Relaxed structures from a DFT study of a free-standing (101) film of 5 cation layers cut from tetragonal (P42/nmc) ZrO2; indexed on a 3.6 × 3.6 × 5.2 Å cell, at -1.5% biaxial strain, bare

They can include metastable forms, forms that only their symmetry keeps from distorting, and reference structures, such as a clean host or a free molecule. Many lattices were held, and may come from another functional. Learned potentials proposed many of the starting structures, and made any amorphous part.

A bulk crystal (ZrO2), relaxed in r2SCAN+rVV10 with the lattice of the film's plane held:
{"group": "P2_1/m", "cell": {"a": 3.63, "b": 3.541, "c": 5.199, "beta": 92.12}, "sites": [["O", "2e", 0.2494, 0.75, 0.5494], ["O", "2e", 0.2504, 0.75, 0.0508], ["Zr", "2e", 0.2373, 0.25, 0.7522]]}

A film (40 O and 20 Zr atoms), relaxed in r2SCAN+rVV10:
60
Lattice="7.0816 0 0 3.5408 6.2298 0 0 0 27.7" pbc="T T F"
O 3.547 2.346 7.016
O 7.088 2.346 7.016
O 5.315 5.738 7.182
O 8.856 5.738 7.182
Zr 3.545 0.452 7.864
Zr 7.086 0.452 7.864
Zr 5.312 3.499 7.939
Zr 8.852 3.498 7.939
O 3.543 4.398 8.553
O 7.084 4.399 8.553
O 1.775 1.613 8.778
O 5.316 1.613 8.778
O 3.546 0.26 9.972
O 7.086 0.26 9.972
O 5.314 3.712 10.197
O 8.855 3.713 10.197
Zr 3.544 4.603 10.847
Zr 7.084 4.603 10.847
Zr 1.774 1.468 10.855
Zr 5.314 1.468 10.855
O 3.544 2.352 11.48
O 7.085 2.352 11.481
O 5.315 5.81 11.734
O 8.856 5.809 11.735
O 3.545 4.433 12.959
O 7.085 4.433 12.959
O 1.774 1.686 13.228
O 5.315 1.686 13.227
Zr 5.315 5.662 13.836
Zr 8.856 5.662 13.836
Zr 3.545 2.56 13.864
Zr 7.086 2.56 13.864
O 3.544 0.306 14.473
O 7.085 0.306 14.472
O 5.315 3.788 14.741
O 8.855 3.788 14.741
O 3.545 2.411 15.965
O 7.086 2.411 15.966
O 5.314 5.869 16.219
O 8.855 5.869 16.22
Zr 3.544 0.523 16.845
Zr 7.085 0.523 16.845
Zr 5.313 3.618 16.853
Zr 8.854 3.618 16.853
O 3.543 4.509 17.503
O 7.083 4.509 17.503
O 1.775 1.731 17.728
O 5.316 1.731 17.728
O 3.547 0.378 18.922
O 7.088 0.378 18.922
O 5.312 3.822 19.147
O 8.853 3.822 19.147
Zr 1.774 1.539 19.836
Zr 5.315 1.539 19.836
Zr 3.537 4.722 19.761
Zr 7.078 4.722 19.761
O 3.544 2.483 20.518
O 7.085 2.483 20.518
O 5.321 5.875 20.684
O 8.862 5.875 20.684
